Relaxed point defects in GaCd2Ge2Li5O10 (P21)

Each is one defect in a periodic cell, named by the atoms that it adds and removes. Nearby atoms may have rearranged, and its site needn't be the most stable one. Unless it was free, the lattice is the bulk crystal's, which may come from another functional.

One interstitial H atom (Cd16Ga8Ge16HLi40O80, charge +1), loosely relaxed in r2SCAN:
161
Lattice="-0.0429 0 10.9785 -0.0215 -10.2122 5.4893 16.3188 0 0.0209" pbc="T T T"
O 6.492 -0.466 0.698
O 16.309 -0.772 0.81
O 13.107 -0.461 0.789
O 3.205 -0.843 1.044
O 9.813 -0.836 1.14
O 1.663 -3.202 1.736
O 4.543 -3.283 1.837
Li 1.553 -0.151 1.795
Li 4.853 -0.109 1.766
Li 8.141 -0.097 1.81
O 8.366 -3.267 1.863
O 11.198 -3.277 1.913
Li 11.457 -0.097 1.855
Li 14.764 -0.103 1.858
O 15.008 -3.28 1.969
O 5.114 -5.83 3.581
O 7.938 -5.818 3.636
Li 4.837 -2.618 3.64
O 1.296 -0.693 3.566
O 5.084 -0.703 3.596
O 7.919 -0.709 3.638
O 1.299 -5.816 3.659
O 11.784 -5.833 3.678
Li 14.768 -2.668 3.73
Li 1.513 -2.594 3.672
Li 8.15 -2.642 3.687
Li 11.451 -2.649 3.732
O 11.754 -0.733 3.669
O 14.625 -0.658 3.797
O 14.676 -5.764 3.924
Cd 3.222 -5.186 4.384
Ge 6.509 -5.157 4.447
O 6.475 -3.382 4.363
Cd 3.173 -0.033 4.362
Ge 6.492 -0.043 4.449
Cd 9.834 -5.23 4.507
O 13.103 -3.371 4.467
Cd 9.819 -0.114 4.497
Ge 13.12 -5.134 4.596
Ga 16.241 -0.053 4.576
Ge 13.113 -0.028 4.55
O -0.017 -8.447 4.692
O 3.186 -8.121 4.699
Ga 16.278 -5.147 4.677
O 3.188 -2.974 4.696
O 9.801 -8.118 4.796
O 0.003 -3.32 4.761
O 9.8 -3.018 4.793
O 6.485 -5.565 6.188
O 6.473 -0.443 6.194
O 13.061 -5.571 6.319
O 16.275 -0.722 6.314
O 13.086 -0.424 6.287
Ga 0.025 -7.889 6.432
Ge 3.179 -7.709 6.423
Ge 3.183 -2.487 6.405
Cd 6.455 -7.78 6.473
Ge 9.773 -7.719 6.54
O 0.02 -5.947 6.486
O 3.264 -5.941 6.521
Cd 6.466 -2.653 6.483
Ga 0.017 -2.559 6.461
Ge 9.779 -2.607 6.535
O 3.196 -0.729 6.512
Cd 13.08 -7.801 6.58
O 9.789 -5.944 6.63
Cd 13.095 -2.628 6.6
O 9.792 -0.832 6.619
O 1.674 -8.33 7.211
O 1.679 -3.099 7.203
O 4.526 -8.402 7.327
O 8.34 -8.378 7.35
Li 4.876 -5.173 7.254
Li 8.123 -5.196 7.298
Li 1.941 -4.949 7.279
O 4.507 -3.246 7.298
Li 1.515 -0.068 7.284
Li 4.84 -0.052 7.263
Li 8.127 -0.087 7.299
Li 11.428 -0.08 7.343
Li 14.752 -0.012 7.341
O 11.167 -8.389 7.405
Li 11.416 -5.191 7.363
Li 14.593 -5.127 7.407
O 8.35 -3.267 7.35
O 11.181 -3.27 7.396
O 14.977 -3.269 7.447
O 14.954 -8.406 7.457
H 0.408 -5.823 7.496
O 1.121 -5.75 8.796
O 1.28 -0.703 9.032
Li 1.449 -7.722 9.111
Li 4.813 -7.721 9.125
O 5.028 -5.799 9.079
O 7.87 -5.821 9.118
Li 4.793 -2.649 9.13
O 5.068 -0.725 9.071
O 7.904 -0.715 9.121
O 11.727 -0.727 9.15
Li 14.706 -7.765 9.203
Li 8.116 -7.75 9.172
Li 11.408 -7.745 9.216
O 11.704 -5.824 9.181
Li 1.492 -2.589 9.156
Li 8.125 -2.644 9.174
Li 11.415 -2.645 9.219
Li 14.719 -2.649 9.204
O 14.563 -5.752 9.281
O 14.599 -0.65 9.262
O 6.44 -8.48 9.847
O 6.444 -3.378 9.839
O 13.057 -8.475 9.922
Cd 3.081 -5.278 9.907
Ge 6.446 -5.151 9.933
O 13.063 -3.365 9.944
Cd 3.156 -0.124 9.895
Ge 6.472 -0.063 9.934
Cd 9.761 -5.224 10
Ga 16.177 -5.144 10.039
Cd 9.796 -0.12 9.997
Ge 13.09 -0.039 10.039
Ge 13.06 -5.13 10.07
Ga 16.223 -0.1 10.053
O 16.274 -8.409 10.182
O 3.116 -8.008 10.182
O -0.037 -3.308 10.177
O 3.134 -3.062 10.2
O 9.763 -8.114 10.284
O 9.77 -3.014 10.286
O 0.003 -5.864 11.716
O 6.44 -5.554 11.676
O 13.078 -5.554 11.796
Ga -0.003 -7.72 11.884
Ge 3.118 -7.658 11.936
Ga -0.001 -2.629 11.916
Ge 3.13 -2.611 11.928
Cd 6.44 -7.764 11.968
Ge 9.749 -7.712 12.028
Cd 6.432 -2.677 11.968
Ge 9.756 -2.611 12.03
Cd 13.058 -7.782 12.065
O 3.127 -5.888 12.053
O 9.772 -5.938 12.123
Cd 13.082 -2.679 12.095
O 1.614 -8.28 12.699
Li 4.811 -5.191 12.747
O 8.32 -8.37 12.843
O 4.493 -8.35 12.794
Li 1.468 -5.203 12.832
Li 8.103 -5.194 12.792
Li 11.422 -5.195 12.845
O 11.147 -8.377 12.89
O 14.951 -8.314 12.926
Li 14.77 -5.189 12.852
Li 1.466 -7.729 14.644
Li 4.795 -7.746 14.618
Li 8.106 -7.753 14.667
Li 11.409 -7.752 14.705
Li 14.715 -7.764 14.697
O 6.43 -8.5 15.333
O 13.053 -8.484 15.419

One interstitial H atom (Cd16Ga8Ge16HLi40O80, charge -1), relaxed in r2SCAN:
161
Lattice="-0.0429 0 10.9785 -0.0215 -10.2122 5.4893 16.3188 0 0.0209" pbc="T T T"
O 6.476 -0.455 0.724
O 0.009 -0.774 0.79
O 13.121 -0.513 0.809
O 9.811 -0.853 1.131
O 3.206 -0.8 1.081
Li 1.527 -0.1 1.811
Li 4.838 -0.073 1.803
Li 8.144 -0.108 1.813
O 4.542 -3.26 1.854
O 8.357 -3.27 1.859
O 11.185 -3.298 1.919
O 15.034 -3.278 1.926
Li 11.474 -0.121 1.861
Li 14.788 -0.084 1.854
O 11.905 -6.013 3.434
O 1.302 -5.804 3.575
O 5.128 -5.816 3.612
O 1.298 -0.712 3.565
O 5.063 -0.701 3.621
O 7.88 -0.678 3.621
O 7.992 -5.774 3.689
Li 14.834 -2.659 3.675
Li 1.518 -2.621 3.663
Li 4.822 -2.622 3.668
Li 8.11 -2.606 3.677
O 11.767 -0.723 3.672
O 14.617 -5.749 3.802
Li 11.458 -2.666 3.757
O 14.636 -0.639 3.792
O 13.21 -3.359 4.318
Cd 3.176 -5.222 4.419
O 6.466 -3.371 4.373
Cd 3.148 -0.097 4.44
Cd 9.916 -5.203 4.512
Ge 6.527 -5.143 4.472
Ge 13.015 -5.135 4.515
Ge 6.472 -0.031 4.462
Ga 16.217 -5.182 4.582
Cd 9.811 -0.218 4.551
Ga 16.248 -0.072 4.59
Ge 13.124 -0.034 4.57
O -0.013 -8.43 4.697
O 3.195 -8.086 4.73
O 0.029 -3.327 4.696
O 3.199 -2.997 4.73
O 9.799 -8.132 4.81
O 9.684 -2.751 4.784
H 11.389 -4.488 5.241
O 6.469 -5.55 6.214
O 6.463 -0.434 6.209
O 0.016 -5.882 6.289
O 13.196 -5.598 6.258
O -0.018 -0.772 6.291
O 13.089 -0.503 6.286
Ga 0.016 -7.729 6.421
Ga 0.02 -2.627 6.411
Cd 6.459 -7.759 6.515
Ge 3.152 -7.671 6.462
Cd 13.081 -2.755 6.476
Cd 6.465 -2.65 6.493
Ge 3.154 -2.573 6.458
Cd 13.108 -7.77 6.576
Ge 9.773 -7.744 6.562
O 3.197 -5.906 6.572
Ge 9.764 -2.565 6.554
O 3.181 -0.806 6.575
O 9.737 -5.991 6.717
O 9.77 -0.791 6.742
O 1.65 -8.303 7.22
Li 11.456 -5.178 7.227
O 1.651 -3.194 7.222
O 4.521 -8.366 7.345
Li 1.521 -5.205 7.3
Li 4.827 -5.173 7.289
Li 8.115 -5.195 7.316
Li 14.8 -5.175 7.308
O 4.53 -3.254 7.34
Li 1.504 -0.103 7.303
Li 4.817 -0.075 7.287
Li 8.108 -0.056 7.338
Li 14.745 -0.088 7.339
O 8.333 -8.42 7.356
O 11.188 -8.422 7.388
O 14.983 -8.393 7.443
O 8.342 -3.268 7.366
O 14.964 -3.263 7.415
O 11.161 -3.232 7.421
Li 11.465 -0.119 7.355
O 1.294 -5.817 9.06
O 5.061 -5.809 9.108
O 7.887 -5.839 9.142
O 11.757 -5.846 9.086
Li 1.493 -2.609 9.147
O 1.288 -0.705 9.058
O 5.066 -0.698 9.103
Li 8.128 -7.783 9.181
Li 11.436 -7.787 9.207
Li 14.736 -7.783 9.201
Li 1.483 -7.717 9.16
Li 4.792 -7.725 9.158
O 14.629 -5.764 9.247
Li 14.74 -2.669 9.17
Li 4.816 -2.623 9.15
Li 8.133 -2.641 9.185
Li 11.441 -2.638 9.212
O 7.893 -0.708 9.155
O 11.741 -0.739 9.175
O 14.622 -0.673 9.285
O 6.429 -8.468 9.87
Cd 3.144 -5.206 9.936
Cd 9.828 -5.238 9.911
O 6.461 -3.384 9.859
O 13.077 -3.373 9.907
Cd 3.143 -0.093 9.92
O 13.077 -8.476 9.976
Ge 6.474 -5.159 9.959
Ge 13.11 -5.14 9.984
Cd 9.815 -0.124 9.984
Ge 6.468 -0.039 9.964
Ga 16.231 -5.188 10.072
Ge 13.113 -0.071 10.066
Ga 16.232 -0.066 10.071
O -0.026 -8.433 10.192
O 3.163 -8.09 10.232
O -0.02 -3.335 10.161
O 3.181 -2.986 10.215
O 9.758 -8.181 10.267
O 9.776 -3.033 10.283
O 6.446 -5.547 11.707
O 13.078 -5.537 11.715
O 16.267 -5.888 11.794
Ga -0.024 -7.739 11.916
Ga 0.013 -2.624 11.876
Ge 3.134 -2.566 11.945
Cd 6.412 -7.761 11.99
Ge 3.119 -7.674 11.963
Ge 9.75 -7.739 12
O 9.77 -5.96 12.042
Cd 6.427 -2.668 11.979
Ge 9.756 -2.628 12.026
Cd 13.052 -7.725 12.138
O 3.16 -5.908 12.079
Cd 13.086 -2.741 12.094
O 1.613 -8.302 12.715
O 1.632 -3.197 12.695
O 4.488 -8.369 12.845
Li 1.47 -5.206 12.798
Li 4.806 -5.178 12.783
Li 8.136 -5.206 12.796
Li 11.423 -5.217 12.766
O 11.131 -8.431 12.859
O 14.937 -8.386 12.936
O 8.307 -8.336 12.853
Li 14.736 -5.178 12.857
Li 11.422 -7.812 14.685
Li 1.452 -7.703 14.651
Li 4.797 -7.73 14.653
Li 8.135 -7.728 14.69
Li 14.694 -7.741 14.698
O 6.446 -8.476 15.363
O 13.061 -8.525 15.438

One interstitial H atom (Cd32Ga16Ge32HLi80O160, atomic moments summing to 0.7 μB), loosely relaxed in r2SCAN:
321
Lattice="0.0429 10.2122 -10.9785 0.0429 -10.2122 -10.9785 -16.3188 0 -0.0209" pbc="T T T"
O -9.736 -0.443 -21.262
O -3.125 -0.448 -21.196
O -13.027 -0.807 -20.9
O -6.419 -0.822 -20.841
Li -14.702 -0.108 -20.172
Li -11.39 -0.077 -20.185
Li -8.088 -0.088 -20.158
Li -4.763 -0.082 -20.132
Li -1.441 -0.067 -20.133
O -14.93 -0.712 -18.416
O -11.137 -0.707 -18.37
Li -1.463 -2.661 -18.278
Li -14.722 -2.615 -18.318
Li -11.402 -2.627 -18.317
Li -8.082 -2.631 -18.288
Li -4.777 -2.631 -18.263
O -8.305 -0.7 -18.328
O -4.476 -0.715 -18.32
Li -1.464 2.444 -18.279
Li -14.724 2.49 -18.317
Li -11.403 2.48 -18.315
Li -8.083 2.476 -18.289
Li -4.776 2.477 -18.265
O -1.603 -0.648 -18.194
O -9.749 -3.371 -17.609
O -3.138 -3.361 -17.551
Cd -13.064 -0.107 -17.554
O -9.749 1.736 -17.607
Cd -6.401 -0.102 -17.477
Ge -9.736 -0.039 -17.515
O -3.139 1.745 -17.55
Ga 0.021 -0.073 -17.397
Ge -3.109 -0.022 -17.435
O -16.243 -3.33 -17.291
O -13.039 -2.994 -17.254
O -16.246 1.778 -17.286
O -13.041 2.113 -17.253
O -6.431 -2.996 -17.187
O -6.431 2.111 -17.189
O -9.753 -5.549 -15.771
O -9.758 -0.441 -15.771
O -9.759 4.664 -15.767
O -3.145 -5.546 -15.712
O 0.06 -0.775 -15.676
O -3.149 -0.445 -15.705
O 0.058 4.328 -15.674
O -3.15 4.662 -15.712
Ga -16.206 -2.627 -15.572
Ga -16.209 2.477 -15.564
Cd -9.791 -2.653 -15.491
Ge -13.078 -2.573 -15.524
Ge -13.08 2.533 -15.523
Cd -9.788 2.451 -15.484
O -13.045 -5.913 -15.409
O -6.441 -5.924 -15.358
Cd -3.124 -2.668 -15.404
Ge -6.455 -2.593 -15.443
O -13.048 -0.807 -15.411
O -6.44 -0.819 -15.352
Cd -3.125 2.442 -15.406
Ge -6.453 2.514 -15.445
O -13.05 4.299 -15.41
O -6.439 4.289 -15.356
O -14.585 -3.199 -14.767
O -14.586 1.906 -14.764
Li -14.721 -5.214 -14.683
Li -11.407 -5.182 -14.697
Li -8.102 -5.181 -14.668
Li -4.786 -5.183 -14.659
Li -14.723 -0.107 -14.683
Li -11.412 -0.075 -14.696
Li -8.106 -0.071 -14.674
Li -14.725 4.998 -14.683
Li -11.414 5.031 -14.695
Li -8.106 5.029 -14.671
Li -1.46 -5.171 -14.649
O -11.711 -3.265 -14.638
O -5.055 -3.263 -14.585
O -1.254 -3.267 -14.554
O -7.89 -3.248 -14.631
Li -4.787 -0.074 -14.642
Li -1.463 -0.064 -14.645
O -11.713 1.842 -14.636
O -5.052 1.846 -14.588
O -7.884 1.86 -14.627
Li -4.785 5.03 -14.645
Li -1.465 5.04 -14.646
O -1.258 1.839 -14.544
O -4.468 -5.865 -12.881
O -14.94 -5.818 -12.926
O -11.137 -5.818 -12.886
O -14.952 -0.714 -12.927
O -11.162 -0.703 -12.88
O -14.951 4.393 -12.927
O -11.16 4.402 -12.88
Li -4.801 -7.761 -12.776
Li -1.484 -7.773 -12.789
Li -14.743 -7.722 -12.826
Li -11.419 -7.735 -12.826
Li -8.096 -7.729 -12.796
O -8.307 -5.787 -12.827
Li -1.46 -2.657 -12.801
Li -14.74 -2.617 -12.828
Li -11.427 -2.624 -12.828
Li -8.136 -2.612 -12.817
Li -4.797 -2.621 -12.779
O -8.333 -0.682 -12.848
O -4.5 -0.713 -12.83
Li -1.485 2.443 -12.787
Li -14.746 2.49 -12.826
Li -11.428 2.483 -12.826
Li -8.105 2.477 -12.799
Li -4.799 2.474 -12.772
O -8.327 4.409 -12.843
O -4.497 4.391 -12.834
Li -1.484 7.546 -12.79
Li -14.745 7.595 -12.827
Li -11.424 7.588 -12.826
Li -8.104 7.582 -12.8
Li -4.799 7.578 -12.774
O -1.609 -5.762 -12.715
O -1.622 -0.648 -12.706
O -1.624 4.457 -12.707
O -9.764 -8.475 -12.118
O -3.158 -8.477 -12.059
Cd -13.073 -5.217 -12.066
O -9.778 -3.368 -12.118
O -3.129 -3.372 -12.093
Cd -13.088 -0.107 -12.062
O -9.775 1.743 -12.115
O -3.16 1.746 -12.055
Cd -13.087 4.999 -12.063
O -9.77 6.842 -12.119
O -3.16 6.85 -12.061
Cd -6.408 -5.206 -11.98
Ge -9.751 -5.14 -12.015
Ge -3.126 -5.148 -11.968
Cd -6.43 -0.114 -11.978
Ge -9.761 -0.031 -12.027
Ge -3.13 -0.021 -11.95
Cd -6.423 5 -11.988
Ge -9.757 5.068 -12.027
Ga 0.003 -5.184 -11.91
Ga 0.001 -0.075 -11.905
Ga 0 5.031 -11.908
Ge -3.13 5.084 -11.949
O -16.264 -8.439 -11.798
O -13.058 -8.1 -11.764
O -16.258 -3.331 -11.798
O -13.06 -2.996 -11.764
O -16.267 1.776 -11.796
O -13.063 2.112 -11.762
O -16.267 6.882 -11.797
O -13.061 7.219 -11.764
O -6.451 -8.111 -11.693
O -6.513 -2.908 -11.703
O -6.455 2.106 -11.697
O -6.454 7.214 -11.699
H -4.948 -4.228 -11.08
O -9.778 -5.549 -10.275
O -9.782 -0.437 -10.283
O -9.779 4.668 -10.283
O -16.274 -5.882 -10.208
O -3.142 -5.568 -10.232
O 0.036 -0.779 -10.185
O -3.17 -0.447 -10.22
O 0.038 4.33 -10.186
O -3.169 4.666 -10.219
O 0.038 9.434 -10.185
Ga -16.23 -7.733 -10.078
Ga -16.229 -2.631 -10.078
Ga -16.23 2.479 -10.075
Ga -16.229 7.583 -10.076
Cd -9.807 -7.763 -9.991
Ge -13.1 -7.68 -10.033
Cd -9.817 -2.65 -9.997
Ge -13.103 -2.575 -10.034
Ge -13.102 2.533 -10.032
Cd -9.813 2.457 -9.994
Ge -6.475 2.516 -9.953
Ge -13.1 7.639 -10.034
Cd -9.81 7.556 -9.997
Ge -6.474 7.616 -9.954
Cd -3.145 -7.782 -9.918
Ge -6.48 -7.712 -9.947
O -13.067 -5.914 -9.922
Cd -3.145 -2.671 -9.936
Ge -6.494 -2.555 -9.941
O -13.072 -0.808 -9.92
Cd -3.144 2.449 -9.913
O -13.07 4.299 -9.92
O -6.462 4.291 -9.863
Cd -3.145 7.545 -9.915
O -6.484 -5.941 -9.839
O -6.47 -0.785 -9.831
O -14.607 -8.307 -9.276
O -14.608 -3.201 -9.273
O -14.608 1.905 -9.275
O -14.606 7.011 -9.276
Li -14.741 -5.215 -9.193
Li -11.433 -5.182 -9.204
Li -8.135 -5.18 -9.174
Li -4.812 -5.183 -9.162
Li -1.475 -5.173 -9.159
Li -14.747 -0.109 -9.193
Li -11.436 -0.076 -9.205
Li -8.143 -0.059 -9.172
Li -1.486 -0.066 -9.155
Li -14.745 4.998 -9.194
Li -11.433 5.03 -9.205
Li -8.129 5.031 -9.182
Li -4.807 5.031 -9.156
Li -1.484 5.043 -9.158
O -11.733 -8.372 -9.147
O -7.91 -8.373 -9.133
O -5.073 -8.376 -9.097
O -1.275 -8.376 -9.055
O -11.736 -3.265 -9.145
O -1.283 -3.267 -9.061
O -7.913 -3.243 -9.133
O -5.087 -3.234 -9.093
Li -4.8 -0.065 -9.147
O -11.735 1.841 -9.146
O -1.279 1.838 -9.055
O -7.909 1.868 -9.137
O -5.071 1.853 -9.099
O -11.733 6.947 -9.149
O -1.278 6.945 -9.055
O -7.907 6.962 -9.137
O -5.073 6.95 -9.1
O -14.973 -5.819 -7.438
O -11.181 -5.812 -7.389
O -4.517 -5.815 -7.352
O -14.974 -0.714 -7.438
O -11.181 -0.706 -7.389
O -8.351 -0.696 -7.35
O -14.972 4.393 -7.438
O -11.18 4.399 -7.389
O -8.347 4.41 -7.354
O -8.35 -5.803 -7.349
Li -1.508 -2.662 -7.303
Li -14.768 -2.616 -7.336
Li -11.447 -2.626 -7.335
Li -8.13 -2.628 -7.304
Li -4.817 -2.622 -7.271
O -4.519 -0.709 -7.339
Li -1.506 2.444 -7.299
Li -14.766 2.49 -7.336
Li -11.446 2.48 -7.336
Li -8.128 2.479 -7.309
Li -4.819 2.477 -7.281
O -4.518 4.393 -7.346
O -1.643 -5.755 -7.219
O -1.645 -0.648 -7.216
O -1.643 4.458 -7.223
Cd -13.108 -5.214 -6.574
O -9.795 -3.371 -6.626
O -3.181 -3.362 -6.572
Cd -13.11 -0.108 -6.573
O -9.793 1.735 -6.628
O -3.18 1.747 -6.567
Cd -13.108 4.998 -6.574
Cd -6.444 -5.212 -6.503
Ge -9.78 -5.146 -6.532
Ge -3.15 -5.128 -6.463
Cd -6.445 -0.102 -6.498
Ge -9.781 -0.04 -6.532
Ge -3.15 -0.019 -6.455
Cd -6.443 5.003 -6.501
Ge -9.777 5.066 -6.537
Ge -3.148 5.084 -6.462
Ga -0.022 -5.182 -6.417
Ga -0.022 -0.075 -6.417
Ga -0.021 5.03 -6.418
O -16.291 -3.33 -6.309
O -13.084 -2.994 -6.273
O -16.288 1.776 -6.308
O -13.083 2.112 -6.274
O -6.477 -2.999 -6.209
O -6.478 2.109 -6.211
O -9.8 -0.442 -4.789
O 0.016 -0.777 -4.696
O -3.188 -0.444 -4.726
O 0.02 4.329 -4.698
Ga -16.253 -2.628 -4.588
Ga -16.251 2.477 -4.585
Cd -9.831 -2.655 -4.502
Ge -13.123 -2.573 -4.543
Ge -6.497 -2.595 -4.465
Cd -9.83 2.449 -4.506
Ge -13.122 2.533 -4.544
Ge -6.493 2.513 -4.467
Cd -3.166 -2.664 -4.428
O -13.092 -0.807 -4.431
O -6.484 -0.82 -4.374
Cd -3.17 2.45 -4.416
O -14.63 -3.201 -3.787
O -14.627 1.905 -3.785
O -11.756 -3.265 -3.658
Li -14.767 -0.108 -3.703
Li -11.455 -0.076 -3.716
Li -8.148 -0.074 -3.691
Li -4.828 -0.082 -3.666
Li -1.505 -0.066 -3.664
O -11.754 1.841 -3.659
O -7.927 -3.252 -3.648
O -5.094 -3.262 -3.612
O -1.3 -3.269 -3.568
O -5.097 1.834 -3.617
O -1.299 1.836 -3.567
O -7.927 1.86 -3.647
O -14.993 -0.714 -1.948
O -11.2 -0.704 -1.901
O -8.368 -0.698 -1.866
O -4.539 -0.719 -1.854
O -1.663 -0.655 -1.728
Cd -13.129 -0.108 -1.086
Cd -6.464 -0.11 -1.008
Ge -9.797 -0.039 -1.048
Ge -3.17 -0.029 -0.97
Ga -0.043 -0.077 -0.927
